Relaxed crystal structures

Lu3GaO6 (Cmc21), relaxed in HSE06:
{"group": "Cmc2_1", "cell": {"a": 8.696, "b": 10.898, "c": 5.326}, "sites": [["Lu", "4a", 0, 0.1014, 0], ["Lu", "8b", 0.1931, 0.3949, 0.0492], ["Ga", "4a", 0, 0.3061, 0.5788], ["O", "4a", 0, 0.2848, 0.238], ["O", "4a", 0, 0.4612, 0.7259], ["O", "8b", 0.159, 0.2346, 0.7608], ["O", "8b", 0.1608, 0.0182, 0.2748]]}

Lu3GaO6 (P21/c), relaxed in HSE06:
{"group": "P2_1/n", "cell": {"a": 5.336, "b": 5.612, "c": 7.998, "beta": 91.77}, "sites": [["Lu", "4e", 0.9735, 0.0628, 0.2534], ["Lu", "2c", 0, 0.5, 0], ["Ga", "2b", 0.5, 0, 0], ["O", "4e", 0.1413, 0.4355, 0.2608], ["O", "4e", 0.6778, 0.2939, 0.0741], ["O", "4e", 0.7903, 0.8146, 0.0739]]}

Ac3GaO6 (P21/c), relaxed in HSE06:
{"group": "P2_1/n", "cell": {"a": 5.935, "b": 6.09, "c": 8.687, "beta": 92.54}, "sites": [["Ac", "4e", 0.9793, 0.0475, 0.2518], ["Ac", "2c", 0, 0.5, 0], ["Ga", "2b", 0.5, 0, 0], ["O", "4e", 0.1169, 0.4503, 0.2758], ["O", "4e", 0.6793, 0.2728, 0.07], ["O", "4e", 0.7653, 0.8147, 0.0596]]}

Lu5Ga3O12 (P-1), relaxed in HSE06:
{"group": "P-1", "cell": {"a": 5.247, "b": 5.569, "c": 7.786, "alpha": 91.28, "beta": 90.77, "gamma": 89.92}, "sites": [["Lu", "2i", 0.9706, 0.0655, 0.2642], ["Lu", "2i", 0.5187, 0.5706, 0.2621], ["Lu", "1c", 0, 0.5, 0], ["Ga", "1d", 0.5, 0, 0], ["Ga", "1g", 0, 0.5, 0.5], ["Ga", "1f", 0.5, 0, 0.5], ["O", "2i", 0.1226, 0.447, 0.266], ["O", "2i", 0.3665, 0.9468, 0.2567], ["O", "2i", 0.6715, 0.2965, 0.0751], ["O", "2i", 0.793, 0.8194, 0.0753], ["O", "2i", 0.6922, 0.3045, 0.4412], ["O", "2i", 0.8036, 0.8048, 0.4397]]}

Lu3GaO6 (Cmc21), relaxed in LDA:
{"group": "Cmc2_1", "cell": {"a": 8.539, "b": 10.677, "c": 5.25}, "sites": [["Lu", "4a", 0, 0.1014, 0], ["Lu", "8b", 0.1921, 0.3957, 0.0528], ["Ga", "4a", 0, 0.3064, 0.579], ["O", "4a", 0, 0.2827, 0.2369], ["O", "4a", 0, 0.4641, 0.7291], ["O", "8b", 0.161, 0.2351, 0.765], ["O", "8b", 0.1607, 0.0187, 0.2763]]}

LuGaO3 (Pnma), relaxed in LDA:
{"group": "Pbnm", "cell": {"a": 5.111, "b": 5.452, "c": 7.396}, "sites": [["Lu", "4c", 0.978, 0.0735, 0.25], ["Ga", "4b", 0.5, 0, 0], ["O", "4c", 0.1195, 0.4576, 0.25], ["O", "8d", 0.6895, 0.307, 0.06]]}

Lu3GaO6 (R-3), relaxed in HSE06:
{"group": "R-3", "cell": {"a": 9.171, "c": 10.583}, "sites": [["Lu", "18f", 0.0421, 0.2674, 0.2038], ["Ga", "3a", 0, 0, 0], ["Ga", "3b", 0, 0, 0.5], ["O", "18f", 0.0272, 0.2034, 0.4026], ["O", "18f", 0.1842, 0.1563, 0.1158]]}

Lu3GaO6 (R3), relaxed in HSE06:
{"group": "R3", "cell": {"a": 5.487, "c": 14.456}, "sites": [["Ga", "3a", 0, 0, 0.157], ["Lu", "3a", 0, 0, 0.3707], ["Lu", "3a", 0, 0, 0.651], ["Lu", "3a", 0, 0, 0.8678], ["O", "9b", 0.2766, -0.0134, 0.2542], ["O", "9b", 0.34, 0.2953, 0.093]]}
